Relaxed structures: Fm-3m TiN(100) on Cmcm ZrGe2(010)

8 cells of TiN(100) on 5 of ZrGe2(010), with [010] along [10-2]; the film is strained by +0.6% and −0.6% in the plane and +0.2% along its normal. The learned potential PET-MAD placed the film on the substrate, for up to three pairs of terminations. DFT then relaxed up to 6 Å on each side of the interface, with the rest of the substrate held and the rest of the film rigid, and the same atoms of each slab alone.

The interface (40 Ge, 48 N, 48 Ti and 20 Zr atoms), relaxed in r2SCAN+rVV10:
156
Lattice="-7.5247 3.81 0 -3.7623 -7.62 0 0 0 40.32" pbc="T T F"
Ge -6.585 -5.717 7.263
Ge -2.823 -5.717 7.263
Ge -8.463 -3.806 7.287
Ge -4.7 -3.806 7.287
Ge -6.586 -1.907 7.263
Ge -2.823 -1.907 7.263
Ge -8.463 0.004 7.287
Ge -4.7 0.004 7.287
Ge -0.938 0.004 7.287
Ge -6.585 1.903 7.263
Zr -4.705 -5.72 9.575
Zr -8.467 -1.909 9.575
Zr -4.705 -1.909 9.575
Zr -0.943 -1.91 9.575
Zr -4.705 1.9 9.575
Ge -10.348 -3.815 10.064
Ge -6.586 -3.815 10.064
Ge -2.823 -3.815 10.064
Ge -6.586 -0.005 10.064
Ge -2.823 -0.005 10.064
Ge -8.465 -3.81 11.916
Ge -4.703 -3.81 11.916
Ge -8.465 0 11.916
Ge -4.703 0 11.916
Ge -0.941 0 11.916
Zr -6.584 -5.715 12.641
Zr -2.822 -5.715 12.641
Zr -6.584 -1.905 12.641
Zr -2.822 -1.905 12.641
Zr -6.584 1.905 12.641
Ge -4.703 -5.715 14.83
Ge -10.346 -3.81 14.82
Ge -6.584 -3.81 14.82
Ge -2.822 -3.81 14.82
Ge -8.465 -1.905 14.83
Ge -4.703 -1.905 14.83
Ge -0.941 -1.905 14.83
Ge -6.584 0 14.82
Ge -2.822 0 14.82
Ge -4.703 1.905 14.83
Zr -8.48 -3.813 16.971
Zr -4.703 -3.81 16.983
Zr -8.451 0.003 16.971
Zr -4.734 -0.037 17.01
Zr -0.91 0.038 17.01
Ge -6.584 1.905 17.643
Ge -6.606 -5.721 17.723
Ge -2.8 -1.898 17.723
Ge -6.685 -1.956 17.885
Ge -10.246 -1.853 17.885
Ge -4.722 -5.608 19.484
Ge -4.684 -2.01 19.484
Ge -8.365 1.89 19.489
Ge -4.804 1.922 19.489
Zr -2.822 0.001 20.019
Zr -6.721 -3.934 20.069
Zr -10.502 -3.672 20.077
Zr -2.685 -3.685 20.068
Zr -6.429 -0.137 20.078
Ge -8.466 -1.905 20.491
N -2.823 0 22.292
N -3.698 -6.767 22.375
Ti -5.604 -5.694 22.44
N -7.436 -4.689 22.383
N -4.705 -3.809 22.375
N -1.973 -2.931 22.383
Ti -3.805 -1.925 22.439
Ti -0.923 -0.998 22.446
N -5.711 -0.852 22.376
Ti -4.722 1 22.447
N -6.585 1.905 22.382
Ti -2.848 -4.915 22.598
Ti -9.26 -3.829 22.6
Ti -6.561 -2.704 22.599
Ti -7.674 0.02 22.6
N -8.467 -1.905 22.66
N -5.63 -5.73 24.513
N -3.779 -1.889 24.513
N -0.957 -0.968 24.518
Ti -2.824 0 24.475
N -4.69 0.969 24.518
Ti -3.775 -6.717 24.573
Ti -7.476 -4.77 24.579
N -2.837 -4.774 24.612
N -9.398 -3.822 24.608
Ti -4.704 -3.81 24.576
Ti -1.932 -2.85 24.578
N -6.572 -2.845 24.612
Ti -5.634 -0.902 24.573
N -7.535 0.013 24.608
Ti -6.586 1.905 24.581
Ti -8.467 -1.904 24.683
N -3.766 -6.676 26.698
Ti -5.65 -5.709 26.656
N -7.515 -4.763 26.699
Ti -2.843 -4.766 26.686
Ti -9.402 -3.839 26.688
N -4.704 -3.809 26.703
Ti -6.564 -2.852 26.686
N -1.893 -2.856 26.698
N -8.466 -1.904 26.739
Ti -3.757 -1.91 26.656
Ti -0.934 -0.954 26.659
N -5.641 -0.942 26.698
Ti -7.53 0.03 26.687
N -2.823 0.001 26.658
Ti -4.711 0.955 26.659
N -6.585 1.906 26.703
Ti -3.764 -6.666 28.814
N -5.643 -5.714 28.784
Ti -7.527 -4.761 28.814
N -2.821 -4.762 28.784
N -9.405 -3.809 28.784
Ti -4.705 -3.809 28.814
N -6.584 -2.857 28.784
Ti -1.883 -2.857 28.814
Ti -8.467 -1.904 28.814
N -3.762 -1.904 28.784
Ti -5.645 -0.951 28.814
N -0.94 -0.952 28.784
N -7.524 0.001 28.784
Ti -2.824 0.001 28.814
N -4.702 0.953 28.784
Ti -6.586 1.906 28.814
N -3.762 -6.667 30.914
Ti -5.645 -5.715 30.894
N -7.525 -4.762 30.914
Ti -2.823 -4.763 30.894
Ti -9.408 -3.81 30.894
N -4.703 -3.81 30.914
Ti -6.586 -2.858 30.894
N -1.881 -2.857 30.914
N -8.465 -1.905 30.914
Ti -3.764 -1.905 30.894
N -5.643 -0.953 30.914
Ti -0.942 -0.953 30.894
Ti -7.526 0 30.894
N -2.822 0 30.914
Ti -4.705 0.952 30.894
N -6.584 1.905 30.914
Ti -3.762 -6.668 32.895
Ti -7.524 -4.763 32.895
Ti -4.702 -3.811 32.895
Ti -1.881 -2.858 32.895
Ti -8.465 -1.906 32.895
Ti -5.643 -0.953 32.895
Ti -2.821 -0.001 32.895
Ti -6.583 1.904 32.895
N -5.641 -5.713 33.077
N -2.82 -4.761 33.077
N -9.404 -3.808 33.077
N -6.582 -2.856 33.077
N -3.76 -1.903 33.077
N -0.939 -0.951 33.077
N -7.523 0.002 33.077
N -4.701 0.954 33.077

The strained slab of Fm-3m TiN(100) alone (48 N and 48 Ti atoms), relaxed in r2SCAN+rVV10:
96
Lattice="-7.5247 3.81 0 -3.7623 -7.62 0 0 0 24" pbc="T T F"
N -3.762 -6.666 6.674
N -7.525 -4.76 6.674
N -4.703 -3.808 6.674
N -1.881 -2.855 6.674
N -8.465 -1.903 6.674
N -5.644 -0.951 6.674
N -2.822 0.002 6.674
N -6.584 1.907 6.674
Ti -5.644 -5.713 6.838
Ti -2.822 -4.76 6.838
Ti -9.406 -3.808 6.838
Ti -6.584 -2.856 6.838
Ti -3.762 -1.903 6.838
Ti -0.941 -0.951 6.838
Ti -7.525 0.002 6.838
Ti -4.703 0.955 6.838
N -5.643 -5.713 8.813
N -2.822 -4.76 8.813
N -9.406 -3.808 8.813
N -6.584 -2.855 8.813
N -3.762 -1.903 8.813
N -0.941 -0.95 8.813
N -7.525 0.002 8.812
N -4.703 0.955 8.813
Ti -3.762 -6.664 8.87
Ti -7.525 -4.762 8.869
Ti -4.702 -3.809 8.869
Ti -1.882 -2.857 8.87
Ti -8.466 -1.902 8.869
Ti -5.643 -0.949 8.869
Ti -2.823 0.003 8.869
Ti -6.583 1.906 8.87
Ti -5.644 -5.713 10.923
Ti -2.821 -4.76 10.923
Ti -9.405 -3.808 10.923
Ti -6.584 -2.856 10.923
Ti -3.762 -1.903 10.923
Ti -0.941 -0.951 10.923
Ti -7.525 0.002 10.923
Ti -4.703 0.955 10.923
N -3.763 -6.666 10.974
N -7.525 -4.76 10.974
N -4.703 -3.808 10.974
N -1.881 -2.855 10.974
N -8.465 -1.903 10.974
N -5.644 -0.951 10.974
N -2.821 0.002 10.974
N -6.584 1.907 10.974
N -5.642 -5.713 13.044
N -2.82 -4.761 13.044
N -9.404 -3.808 13.044
N -6.583 -2.856 13.044
N -3.761 -1.903 13.044
N -0.939 -0.951 13.044
N -7.523 0.002 13.044
N -4.701 0.954 13.044
Ti -3.763 -6.665 13.075
Ti -7.525 -4.76 13.075
Ti -4.704 -3.808 13.075
Ti -1.882 -2.855 13.075
Ti -8.466 -1.903 13.075
Ti -5.644 -0.95 13.075
Ti -2.823 0.002 13.075
Ti -6.585 1.907 13.075
N -3.761 -6.666 15.174
Ti -5.644 -5.714 15.154
N -7.524 -4.761 15.174
Ti -2.822 -4.762 15.154
Ti -9.406 -3.809 15.154
N -4.702 -3.809 15.174
Ti -6.585 -2.857 15.154
N -1.88 -2.856 15.174
N -8.464 -1.904 15.174
Ti -3.763 -1.904 15.154
N -5.642 -0.951 15.174
Ti -0.941 -0.952 15.154
Ti -7.525 0.001 15.154
N -2.821 0.001 15.174
Ti -4.704 0.953 15.154
N -6.583 1.906 15.174
Ti -3.761 -6.667 17.155
Ti -7.523 -4.762 17.155
Ti -4.701 -3.81 17.155
Ti -1.88 -2.857 17.155
Ti -8.464 -1.905 17.155
Ti -5.642 -0.952 17.155
Ti -2.82 0 17.155
Ti -6.582 1.905 17.155
N -5.64 -5.712 17.337
N -2.819 -4.76 17.337
N -9.403 -3.807 17.337
N -6.581 -2.854 17.337
N -3.759 -1.902 17.337
N -0.938 -0.95 17.337
N -7.522 0.003 17.337
N -4.7 0.955 17.337

The interface (40 Ge, 48 N, 48 Ti and 20 Zr atoms), relaxed in r2SCAN+rVV10:
156
Lattice="-7.5247 3.81 0 -3.7623 -7.62 0 0 0 40.32" pbc="T T F"
Ge -6.584 -5.718 7.155
Ge -10.346 -1.908 7.155
Ge -6.584 -1.908 7.155
Ge -2.821 -1.908 7.155
Ge -6.584 1.902 7.155
Zr -8.467 -3.812 7.251
Zr -4.705 -3.812 7.251
Zr -8.467 -0.002 7.251
Zr -4.705 -0.002 7.251
Zr -0.943 -0.002 7.251
Ge -4.705 -5.717 9.277
Ge -8.467 -1.907 9.277
Ge -4.705 -1.907 9.277
Ge -0.942 -1.907 9.277
Ge -4.705 1.903 9.277
Zr -10.347 -3.813 10.08
Zr -6.585 -3.813 10.08
Zr -2.822 -3.813 10.08
Zr -6.584 -0.003 10.08
Zr -2.822 -0.003 10.08
Ge -6.584 -5.715 12.232
Ge -2.822 -5.715 12.232
Ge -8.465 -3.81 12.242
Ge -4.703 -3.81 12.242
Ge -6.584 -1.905 12.232
Ge -2.822 -1.905 12.232
Ge -8.465 0 12.242
Ge -4.703 0 12.242
Ge -0.941 0 12.242
Ge -6.584 1.905 12.232
Zr -4.703 -5.715 14.42
Zr -8.465 -1.905 14.42
Zr -4.703 -1.905 14.42
Zr -0.941 -1.905 14.42
Zr -4.703 1.905 14.42
Ge -10.346 -3.81 15.146
Ge -6.584 -3.81 15.146
Ge -2.822 -3.81 15.146
Ge -6.584 0 15.146
Ge -2.822 0 15.146
Ge -8.465 -3.81 16.927
Ge -4.705 -3.801 16.897
Ge -8.472 -0.005 16.904
Ge -4.696 0.005 16.904
Ge -0.938 -0.009 16.897
Zr -6.565 -5.707 17.63
Zr -2.84 -5.724 17.63
Zr -6.591 -1.889 17.635
Zr -2.821 -1.905 17.567
Zr -6.577 1.889 17.635
Ge -4.703 -5.715 19.847
Ge -10.352 -3.863 19.823
Ge -6.578 -3.757 19.823
Ge -2.763 -3.797 19.818
Ge -4.687 -1.966 19.816
Ge -8.522 -1.905 19.818
Ge -0.956 -1.845 19.817
Ge -2.88 -0.013 19.818
Ge -4.645 1.905 19.818
Ge -6.584 0 19.853
Ti -8.465 -3.811 21.951
Ti -2.821 -1.906 22.075
Ti -5.643 -2.858 22.422
Ti -9.402 -0.951 22.413
Ti -3.767 0.949 22.413
Ti -7.525 2.856 22.421
Ti -4.703 -5.716 22.523
Ti -6.584 -0.001 22.531
N -6.607 -4.799 22.58
N -3.794 -3.803 22.589
N -10.323 -2.823 22.58
N -7.49 -1.924 22.578
N -4.69 -0.922 22.59
N -1.85 -0.009 22.589
N -8.478 0.92 22.59
N -5.678 1.922 22.578
N -4.703 -5.716 24.589
Ti -6.605 -4.762 24.61
N -8.465 -3.811 24.629
Ti -3.765 -3.809 24.615
Ti -10.326 -2.86 24.611
N -5.642 -2.86 24.594
Ti -7.531 -1.935 24.612
N -2.821 -1.906 24.603
N -9.404 -0.952 24.595
Ti -4.689 -0.955 24.619
N -6.584 -0.001 24.591
Ti -1.877 -0.003 24.615
Ti -8.479 0.953 24.618
N -3.764 0.95 24.596
Ti -5.637 1.933 24.613
N -7.526 2.858 24.594
Ti -4.702 -5.716 26.711
Ti -6.584 -0.001 26.708
N -6.59 -4.762 26.774
Ti -8.465 -3.811 26.767
N -3.762 -3.807 26.773
N -10.34 -2.86 26.774
Ti -5.629 -2.848 26.751
N -7.526 -1.912 26.773
Ti -2.822 -1.906 26.758
N -4.699 -0.953 26.773
Ti -9.404 -0.934 26.752
N -1.881 -0.005 26.773
Ti -3.764 0.932 26.752
N -8.469 0.951 26.773
N -5.642 1.91 26.773
Ti -7.539 2.845 26.751
N -4.702 -5.716 28.868
Ti -6.585 -4.764 28.898
N -8.464 -3.811 28.868
Ti -3.763 -3.811 28.898
Ti -10.347 -2.859 28.898
N -5.642 -2.859 28.868
Ti -7.526 -1.906 28.898
N -2.82 -1.907 28.868
N -9.404 -0.954 28.868
Ti -4.704 -0.954 28.898
N -6.583 -0.001 28.868
Ti -1.882 -0.001 28.898
Ti -8.466 0.951 28.898
N -3.761 0.951 28.868
Ti -5.644 1.904 28.898
N -7.523 2.856 28.868
Ti -4.704 -5.718 30.978
N -6.583 -4.765 30.998
Ti -8.466 -3.812 30.978
N -3.761 -3.812 30.998
N -10.345 -2.86 30.998
Ti -5.644 -2.86 30.978
N -7.524 -1.907 30.998
Ti -2.822 -1.907 30.978
Ti -9.406 -0.955 30.978
N -4.702 -0.955 30.998
Ti -6.585 -0.003 30.978
N -1.88 -0.002 30.998
Ti -3.763 0.95 30.978
N -8.464 0.95 30.998
N -5.642 1.903 30.998
Ti -7.525 2.855 30.978
Ti -6.582 -4.766 32.978
Ti -3.761 -3.813 32.978
Ti -10.345 -2.861 32.978
Ti -7.523 -1.908 32.978
Ti -4.701 -0.956 32.978
Ti -1.88 -0.003 32.978
Ti -8.464 0.949 32.978
Ti -5.642 1.902 32.978
N -4.7 -5.715 33.161
N -8.462 -3.81 33.161
N -5.64 -2.858 33.161
N -2.819 -1.906 33.161
N -9.403 -0.953 33.161
N -6.581 0 33.161
N -3.759 0.952 33.161
N -7.522 2.857 33.161

The interface (40 Ge, 48 N, 48 Ti and 20 Zr atoms), relaxed in r2SCAN+rVV10:
156
Lattice="-7.5247 3.81 0 -3.7623 -7.62 0 0 0 40.32" pbc="T T F"
Ge -4.704 -5.716 7.001
Ge -8.466 -1.906 7.001
Ge -4.704 -1.906 7.001
Ge -0.941 -1.906 7.001
Ge -4.704 1.904 7.001
Zr -10.349 -3.811 7.679
Zr -6.587 -3.811 7.679
Zr -2.824 -3.811 7.679
Zr -6.587 -0.001 7.679
Zr -2.824 -0.001 7.679
Ge -6.582 -5.715 9.827
Ge -8.463 -3.81 9.842
Ge -4.701 -3.81 9.842
Ge -10.344 -1.905 9.827
Ge -6.582 -1.905 9.827
Ge -2.819 -1.905 9.827
Ge -8.463 0 9.842
Ge -4.701 0 9.842
Ge -0.939 0 9.842
Ge -6.582 1.905 9.827
Zr -4.703 -5.715 12.035
Zr -8.465 -1.905 12.035
Zr -4.703 -1.905 12.035
Zr -0.941 -1.905 12.035
Zr -4.703 1.905 12.035
Ge -10.346 -3.81 12.76
Ge -6.584 -3.81 12.76
Ge -2.822 -3.81 12.76
Ge -6.584 0 12.76
Ge -2.822 0 12.76
Ge -8.465 -3.81 14.508
Ge -4.703 -3.81 14.508
Ge -8.465 0 14.508
Ge -4.703 0 14.508
Ge -0.941 0 14.508
Zr -6.584 -5.715 15.233
Zr -2.822 -5.715 15.233
Zr -6.584 -1.905 15.233
Zr -2.822 -1.905 15.233
Zr -6.584 1.905 15.233
Ge -4.697 -5.731 17.432
Ge -10.366 -3.815 17.431
Ge -6.595 -3.803 17.404
Ge -2.821 -3.81 17.393
Ge -8.459 -1.892 17.409
Ge -4.707 -1.917 17.409
Ge -0.945 -1.888 17.431
Ge -6.571 -0.006 17.403
Ge -2.801 0.006 17.43
Ge -4.702 1.906 17.396
Zr -8.474 -3.793 19.533
Zr -4.716 -3.818 19.536
Zr -8.45 0.011 19.532
Zr -4.691 -0.015 19.531
Zr -0.938 0.001 19.771
Ge -6.674 -5.679 20.268
Ge -2.784 -5.624 20.264
Ge -2.855 -1.993 20.269
Ge -6.49 1.869 20.271
Ge -6.58 -1.901 20.659
N -0.929 0.006 22.627
Ti -3.81 -5.704 22.722
N -5.588 -4.73 22.749
Ti -7.455 -3.9 22.687
N -9.369 -2.894 22.749
Ti -4.597 -2.789 22.684
N -6.572 -1.899 22.728
Ti -1.809 -1.905 22.719
Ti -8.546 -1.011 22.687
Ti -5.687 0.101 22.691
N -7.553 0.932 22.749
Ti -2.824 0.899 22.721
Ti -6.557 2.923 22.723
N -2.809 -3.805 22.833
N -3.775 -0.904 22.751
N -4.691 1.911 22.83
N -3.742 -5.708 24.816
Ti -5.62 -4.726 24.837
N -7.508 -3.815 24.8
Ti -9.368 -2.856 24.837
N -4.68 -2.848 24.8
Ti -6.571 -1.899 24.834
N -1.875 -1.9 24.816
N -8.462 -0.949 24.8
Ti -3.773 -0.944 24.838
N -5.634 0.018 24.8
Ti -7.521 0.93 24.837
N -2.81 0.967 24.817
N -6.57 2.856 24.818
Ti -2.808 -3.803 24.853
Ti -0.928 0.006 24.885
Ti -4.69 1.911 24.855
Ti -3.771 -5.752 26.941
Ti -1.845 -1.856 26.941
Ti -2.775 0.932 26.941
Ti -6.604 2.891 26.941
N -5.63 -4.757 26.978
Ti -7.495 -3.789 26.953
N -2.809 -3.804 26.99
N -9.391 -2.853 26.978
Ti -4.696 -2.832 26.955
N -6.571 -1.899 26.959
Ti -8.446 -0.967 26.954
N -3.75 -0.945 26.978
Ti -5.647 -0.009 26.953
N -0.928 0.006 26.984
N -7.511 0.958 26.978
N -4.69 1.911 26.991
N -3.748 -5.709 29.066
Ti -5.631 -4.756 29.096
N -7.51 -3.804 29.066
Ti -2.81 -3.804 29.096
Ti -9.394 -2.852 29.096
N -4.689 -2.852 29.066
Ti -6.572 -1.899 29.096
N -1.867 -1.899 29.066
N -8.451 -0.947 29.066
Ti -3.75 -0.947 29.096
N -5.629 0.006 29.066
Ti -0.928 0.006 29.096
Ti -7.513 0.958 29.096
N -2.807 0.958 29.066
Ti -4.691 1.911 29.096
N -6.57 2.863 29.066
Ti -3.75 -5.71 31.176
N -5.63 -4.758 31.196
Ti -7.512 -3.805 31.176
N -2.808 -3.805 31.196
N -9.392 -2.853 31.196
Ti -4.691 -2.853 31.176
N -6.57 -1.9 31.196
Ti -1.869 -1.9 31.176
Ti -8.453 -0.948 31.176
N -3.748 -0.947 31.196
Ti -5.631 0.005 31.176
N -0.927 0.005 31.196
N -7.511 0.957 31.196
Ti -2.809 0.957 31.176
N -4.689 1.91 31.196
Ti -6.572 2.862 31.176
Ti -5.629 -4.758 33.177
Ti -2.807 -3.806 33.177
Ti -9.391 -2.853 33.177
Ti -6.57 -1.901 33.177
Ti -3.748 -0.948 33.177
Ti -0.926 0.004 33.177
Ti -7.51 0.957 33.177
Ti -4.688 1.909 33.177
N -3.746 -5.708 33.359
N -7.509 -3.803 33.359
N -4.687 -2.851 33.359
N -1.865 -1.898 33.359
N -8.449 -0.946 33.359
N -5.628 0.007 33.359
N -2.806 0.959 33.359
N -6.568 2.864 33.359
